Relaxed structures: Imma MgB7(001) on P63/mmc MoTe2(0001)

1 cell of MgB7(001) on 6 of MoTe2(0001), with [100] along [1-100]; the film is strained by +3.1% and +2.1% in the plane and −0.9% along its normal. The learned potential PET-MAD placed the film on the substrate, for up to three pairs of terminations. DFT then relaxed up to 6 Å on each side of the interface, with the rest of the substrate held and the rest of the film rigid, and the same atoms of each slab alone.

The interface (112 B, 16 Mg, 24 Mo and 48 Te atoms), relaxed in r2SCAN+rVV10:
200
Lattice="0 6.1415 0 -10.6375 0 0 0 0 56" pbc="T T F"
Te -8.87 1.024 6.587
Te -5.324 1.024 6.587
Te -1.778 1.024 6.587
Te -7.097 4.094 6.587
Te -3.551 4.094 6.587
Te -0.005 4.094 6.587
Mo -7.099 2.048 8.377
Mo -3.553 2.048 8.377
Mo -0.007 2.048 8.377
Mo -8.871 5.119 8.377
Mo -5.326 5.119 8.377
Mo -1.78 5.119 8.377
Te -8.87 1.024 10.17
Te -5.325 1.024 10.17
Te -1.779 1.024 10.17
Te -7.098 4.094 10.17
Te -3.552 4.094 10.17
Te -0.006 4.094 10.17
Te -7.092 2.047 13.648
Te -3.546 2.047 13.648
Te 0 2.047 13.648
Te -8.865 5.118 13.648
Te -5.319 5.118 13.648
Te -1.773 5.118 13.648
Mo -8.865 1.024 15.444
Mo -5.319 1.024 15.444
Mo -1.773 1.024 15.444
Mo -7.092 4.094 15.444
Mo -3.546 4.094 15.444
Mo 0 4.094 15.444
Te -7.092 2.047 17.239
Te -3.546 2.047 17.239
Te 0 2.047 17.239
Te -8.865 5.118 17.239
Te -5.319 5.118 17.239
Te -1.773 5.118 17.239
Te -8.865 1.024 20.768
Te -5.319 1.024 20.768
Te -1.773 1.024 20.768
Te -7.092 4.094 20.768
Te -3.546 4.094 20.768
Te 0 4.094 20.768
Mo -7.092 2.047 22.563
Mo -3.546 2.047 22.563
Mo 0 2.047 22.563
Mo -8.865 5.118 22.563
Mo -5.319 5.118 22.563
Mo -1.773 5.118 22.563
Te -8.865 1.024 24.359
Te -5.319 1.024 24.359
Te -1.773 1.024 24.359
Te -7.092 4.094 24.359
Te -3.546 4.094 24.359
Te 0 4.094 24.359
Te -7.095 1.958 27.741
Te -3.531 1.96 27.826
Te -0.022 1.96 27.825
Te -8.894 5.027 27.83
Te -5.296 5.027 27.83
Te -1.777 5.008 27.844
Mo -1.776 0.913 29.623
Mo -8.843 0.994 29.578
Mo -5.348 0.993 29.579
Mo -7.095 3.945 29.564
Mo -3.519 3.967 29.652
Mo -0.035 3.966 29.651
Te -8.867 5.061 31.323
Te -5.324 5.061 31.326
Te -10.636 1.906 31.445
Te -3.555 1.906 31.446
Te -7.095 1.983 31.438
Te -1.776 5.024 31.445
Mg -7.099 4.706 33.487
B -8.816 3.232 34.239
B -5.385 3.231 34.238
B -10.248 2.416 34.309
B -3.953 2.417 34.31
B -10.293 4.055 34.288
B -3.907 4.056 34.288
Mg -1.784 5.412 34.414
B -7.944 0.167 34.919
B -6.257 0.167 34.92
B -8.837 1.649 35.097
B -5.363 1.649 35.097
B -8.864 4.752 35.187
B -5.337 4.751 35.188
B -2.698 3.165 35.311
B -0.865 3.165 35.31
B -10.566 1.614 35.827
B -3.634 1.614 35.827
B -7.966 3.17 35.818
B -6.234 3.169 35.818
B -10.553 4.705 35.892
B -3.649 4.703 35.893
B -2.937 0.093 36.4
B -0.627 0.093 36.399
B -9.117 2.205 36.822
B -5.082 2.204 36.824
B -3.562 3.153 36.933
B -0.001 3.156 36.932
B -9.114 4.095 36.864
B -5.088 4.094 36.864
Mg -7.102 5.608 36.938
Mg -1.779 1.635 37.471
Mg -1.786 4.703 37.535
B -3.546 0.084 38.109
B -0.019 0.085 38.108
B -9.128 1.023 38.198
B -5.07 1.025 38.201
B -9.141 5.265 38.229
B -5.064 5.266 38.228
Mg -7.095 2.646 38.402
B -2.924 3.137 38.63
B -0.637 3.152 38.626
B -10.58 1.57 39.178
B -3.607 1.57 39.181
B -10.593 4.718 39.182
B -3.62 4.716 39.179
B -8 0.071 39.313
B -6.203 0.071 39.317
B -2.682 0.071 39.755
B -0.887 0.073 39.755
B -8.925 1.566 39.887
B -5.262 1.57 39.893
B -8.941 4.715 39.891
B -5.275 4.718 39.889
B -8.237 3.134 40.439
B -5.962 3.152 40.44
Mg -1.76 3.108 40.661
B -10.417 1.026 40.854
B -3.787 1.018 40.859
B -10.415 5.269 40.858
B -3.787 5.263 40.856
B -8.877 0.077 40.954
B -5.323 0.071 40.951
Mg -7.102 1.609 41.542
Mg -7.101 4.68 41.538
B -8.878 3.15 42.123
B -5.324 3.14 42.127
B -10.415 2.2 42.222
B -3.785 2.19 42.223
B -10.417 4.098 42.224
B -3.785 4.087 42.215
Mg -1.782 0.036 42.41
B -8.243 0.067 42.639
B -5.956 0.081 42.636
B -8.939 1.646 43.188
B -5.274 1.647 43.191
B -8.926 4.641 43.191
B -5.261 4.641 43.187
B -2.681 3.142 43.322
B -0.884 3.142 43.327
B -8 3.142 43.764
B -6.205 3.144 43.764
B -10.594 1.647 43.898
B -3.622 1.645 43.9
B -10.58 4.641 43.902
B -3.606 4.637 43.897
B -2.918 0.064 44.448
B -0.643 0.082 44.449
Mg -7.079 0.037 44.67
B -9.121 2.185 44.861
B -5.086 2.183 44.862
B -9.114 4.103 44.866
B -5.085 4.103 44.863
B -3.551 3.146 44.958
B -0.014 3.147 44.958
Mg -1.788 1.636 45.493
Mg -1.778 4.701 45.575
B -10.622 0.076 46.132
B -3.577 0.071 46.131
Mg -7.107 3.094 46.105
B -9.096 1.022 46.239
B -5.103 1.019 46.242
B -9.095 5.264 46.257
B -5.104 5.262 46.259
B -2.902 3.157 46.655
B -0.663 3.155 46.657
B -10.569 1.617 47.166
B -3.633 1.618 47.165
B -10.572 4.67 47.196
B -3.627 4.67 47.2
B -7.968 0.084 47.335
B -6.23 0.084 47.337
B -2.666 0.06 47.721
B -0.897 0.059 47.721
B -8.904 1.655 47.948
B -5.293 1.654 47.948
B -8.861 4.687 47.996
B -5.337 4.691 48
B -7.944 3.187 48.236
B -6.256 3.191 48.237
Mg -1.794 2.395 48.624
B -10.306 5.431 48.711
B -3.891 5.433 48.716
B -10.366 0.945 48.776
B -3.831 0.952 48.785
B -8.897 0.114 48.878
B -5.3 0.116 48.879
Mg -7.099 1.416 49.458

The strained slab of Imma MgB7(001) alone (112 B and 16 Mg atoms), relaxed in r2SCAN+rVV10:
128
Lattice="0 6.1415 0 -10.6375 0 0 0 0 30.24" pbc="T T F"
Mg -7.1 4.58 6.986
B -8.837 3.146 7.753
B -5.367 3.146 7.753
B -10.333 3.979 7.837
B -3.87 3.98 7.836
B -10.252 2.353 7.968
B -3.951 2.353 7.968
Mg -1.787 5.346 7.978
B -6.253 0.05 8.443
B -7.95 0.05 8.444
B -8.843 1.572 8.67
B -5.36 1.572 8.671
B -8.867 4.681 8.716
B -5.337 4.68 8.717
B -2.694 3.09 8.918
B -0.872 3.091 8.917
B -10.566 1.55 9.439
B -3.637 1.55 9.439
B -7.967 3.124 9.355
B -6.236 3.124 9.355
B -10.55 4.648 9.468
B -3.655 4.647 9.47
B -2.938 0.035 9.989
B -0.628 0.034 9.989
B -9.11 2.169 10.41
B -5.093 2.169 10.412
B -9.098 4.05 10.412
B -5.106 4.049 10.412
Mg -7.099 0.659 10.475
B -10.626 3.108 10.526
B -3.577 3.104 10.528
Mg -1.78 1.586 11.062
Mg -1.787 4.657 11.117
B -3.547 0.034 11.693
B -0.02 0.035 11.692
B -9.131 0.982 11.797
B -5.069 0.984 11.8
B -9.133 5.227 11.786
B -5.075 5.228 11.785
Mg -7.104 3.6 11.993
B -2.925 3.103 12.212
B -0.638 3.118 12.208
B -10.581 1.536 12.759
B -3.608 1.536 12.763
B -10.594 4.684 12.763
B -3.621 4.682 12.76
B -8.001 0.037 12.895
B -6.204 0.037 12.899
B -2.683 0.037 13.337
B -0.888 0.039 13.337
B -8.926 1.532 13.469
B -5.263 1.536 13.475
B -8.942 4.681 13.473
B -5.277 4.684 13.47
B -8.238 3.1 14.021
B -5.963 3.118 14.021
Mg -1.761 3.074 14.243
B -10.418 0.992 14.436
B -3.788 0.984 14.441
B -10.416 5.235 14.44
B -3.788 5.228 14.437
B -8.878 0.043 14.536
B -5.325 0.036 14.533
Mg -7.103 1.575 15.124
Mg -7.102 4.646 15.119
B -8.879 3.115 15.705
B -5.325 3.106 15.709
B -10.416 2.166 15.804
B -3.787 2.156 15.805
B -10.418 4.064 15.806
B -3.787 4.053 15.797
Mg -1.783 0.002 15.992
B -8.244 0.032 16.221
B -5.957 0.047 16.217
B -8.94 1.612 16.77
B -5.275 1.613 16.773
B -8.927 4.607 16.772
B -5.262 4.607 16.769
B -2.682 3.108 16.904
B -0.886 3.108 16.908
B -8.002 3.108 17.346
B -6.206 3.11 17.346
B -10.595 1.613 17.48
B -3.623 1.61 17.482
B -10.582 4.607 17.484
B -3.607 4.603 17.478
B -2.92 0.03 18.03
B -0.644 0.048 18.031
Mg -7.08 0.003 18.252
B -5.087 2.149 18.444
B -9.122 2.151 18.442
B -9.115 4.069 18.448
B -5.086 4.068 18.445
B -3.552 3.111 18.539
B -0.015 3.113 18.54
Mg -1.789 1.602 19.075
Mg -1.779 4.667 19.157
B -10.623 0.042 19.714
B -3.578 0.037 19.712
Mg -7.108 3.06 19.687
B -9.097 0.988 19.82
B -5.104 0.985 19.823
B -9.096 5.23 19.839
B -5.105 5.228 19.841
B -2.903 3.123 20.236
B -0.664 3.121 20.239
B -10.57 1.583 20.747
B -3.634 1.584 20.746
B -10.573 4.636 20.777
B -3.628 4.636 20.782
B -7.969 0.05 20.917
B -6.231 0.05 20.919
B -2.667 0.026 21.303
B -0.898 0.025 21.302
B -8.905 1.621 21.53
B -5.295 1.62 21.529
B -8.862 4.653 21.578
B -5.338 4.657 21.581
B -7.945 3.153 21.817
B -6.257 3.157 21.819
Mg -1.795 2.361 22.206
B -10.307 5.396 22.293
B -3.892 5.399 22.298
B -10.367 0.911 22.357
B -3.832 0.918 22.367
B -8.899 0.08 22.46
B -5.301 0.082 22.461
Mg -7.1 1.382 23.039
